Relaxed structures: R-3m HgIn(01-12) on P63/mmc Ru(0001)

3 cells of HgIn(01-12) on 8 of Ru(0001), with [01-1-1] along [1-100]; the film is strained by −1.9% and −2.9% in the plane and +2.9% along its normal. The learned potential PET-MAD placed the film on the substrate, for up to three pairs of terminations. DFT then relaxed up to 6 Å on each side of the interface, with the rest of the substrate held and the rest of the film rigid, and the same atoms of each slab alone.

The interface (15 Hg, 15 In and 48 Ru atoms), relaxed in r2SCAN+rVV10:
78
Lattice="0 4.6751 0 -10.7966 0 0 0 0 38.4" pbc="T T F"
Ru -8.097 1.557 6.856
Ru -5.398 1.557 6.856
Ru -2.698 1.557 6.856
Ru 0.001 1.557 6.856
Ru -9.446 3.895 6.856
Ru -6.747 3.895 6.856
Ru -4.048 3.895 6.856
Ru -1.349 3.895 6.856
Ru -9.447 0.779 8.908
Ru -6.748 0.779 8.908
Ru -4.049 0.779 8.908
Ru -1.349 0.779 8.908
Ru -8.097 3.117 8.908
Ru -5.398 3.117 8.908
Ru -2.699 3.117 8.908
Ru 0 3.117 8.908
Ru -8.098 1.557 11.06
Ru -5.399 1.557 11.06
Ru -2.7 1.557 11.06
Ru -0.001 1.557 11.06
Ru -9.448 3.895 11.06
Ru -6.749 3.895 11.06
Ru -4.049 3.895 11.06
Ru -1.35 3.895 11.06
Ru -9.448 0.784 13.212
Ru -6.747 0.79 13.211
Ru -4.05 0.792 13.209
Ru -1.351 0.788 13.211
Ru -8.097 3.121 13.211
Ru -5.397 3.125 13.21
Ru -2.702 3.125 13.21
Ru -0.001 3.12 13.212
Ru -10.792 1.546 15.339
Ru -8.103 1.548 15.338
Ru -5.398 1.569 15.345
Ru -2.7 1.566 15.343
Ru -9.448 3.877 15.339
Ru -6.75 3.896 15.33
Ru -4.049 3.917 15.331
Ru -1.347 3.891 15.331
Ru -9.448 0.759 17.398
Ru -6.75 0.779 17.386
Ru -4.049 0.803 17.404
Ru -1.347 0.773 17.385
Ru -8.093 3.113 17.391
Ru -5.393 3.145 17.389
Ru -2.706 3.14 17.385
Ru -0.004 3.109 17.396
In -5.756 1.857 19.786
In -2.168 1.912 19.789
In -9.382 2.119 19.771
Hg -3.968 4.175 19.858
Hg -7.596 4.349 19.859
Hg -0.348 4.388 19.857
Hg -9.34 2.744 22.636
Hg -5.743 2.754 22.61
Hg -2.154 2.753 22.622
In -7.535 0.412 22.678
In -3.95 0.414 22.656
In -0.352 0.411 22.679
Hg -7.545 1.236 25.565
Hg -3.946 1.236 25.565
Hg -0.347 1.236 25.565
In -9.345 3.574 25.565
In -5.746 3.574 25.565
In -2.147 3.574 25.565
In -7.547 2.206 28.403
In -3.949 2.206 28.403
In -0.35 2.206 28.403
Hg -9.349 4.521 28.521
Hg -5.75 4.521 28.521
Hg -2.151 4.521 28.521
In -9.33 1.277 31.21
In -5.731 1.277 31.21
In -2.132 1.277 31.21
Hg -7.53 3.609 31.587
Hg -3.931 3.609 31.587
Hg -0.332 3.609 31.587

The strained slab of R-3m HgIn(01-12) alone (15 Hg and 15 In atoms), relaxed in r2SCAN+rVV10:
30
Lattice="0 4.6751 0 -10.7966 0 0 0 0 25.6" pbc="T T F"
Hg -7.616 3.574 6.783
Hg -4.019 3.573 6.791
Hg -0.421 3.575 6.784
In -9.418 1.23 7.159
In -5.817 1.23 7.158
In -2.222 1.23 7.158
Hg -9.328 2.683 9.832
Hg -5.73 2.678 9.839
Hg -2.13 2.678 9.838
In -7.525 0.319 9.97
In -3.928 0.314 9.97
In -0.329 0.319 9.97
Hg -7.54 1.292 12.795
Hg -3.942 1.292 12.795
Hg -0.343 1.292 12.795
In -9.34 3.629 12.795
In -5.741 3.629 12.795
In -2.142 3.629 12.795
In -7.543 2.261 15.633
In -3.944 2.261 15.633
In -0.345 2.261 15.633
Hg -9.344 4.577 15.751
Hg -5.745 4.577 15.751
Hg -2.146 4.577 15.751
In -9.325 1.332 18.441
In -5.726 1.332 18.441
In -2.127 1.332 18.441
Hg -7.525 3.664 18.817
Hg -3.926 3.664 18.817
Hg -0.327 3.664 18.817
